Relaxed crystal structures

CdZn3S4 (I-42m), relaxed in HSE06:
{"group": "I-42m", "cell": {"a": 5.543, "c": 11.048}, "sites": [["Cd", "2a", 0, 0, 0], ["Zn", "2b", 0, 0, 0.5], ["Zn", "4d", 0, 0.5, 0.25], ["S", "8i", 0.2639, 0.2639, 0.131]]}
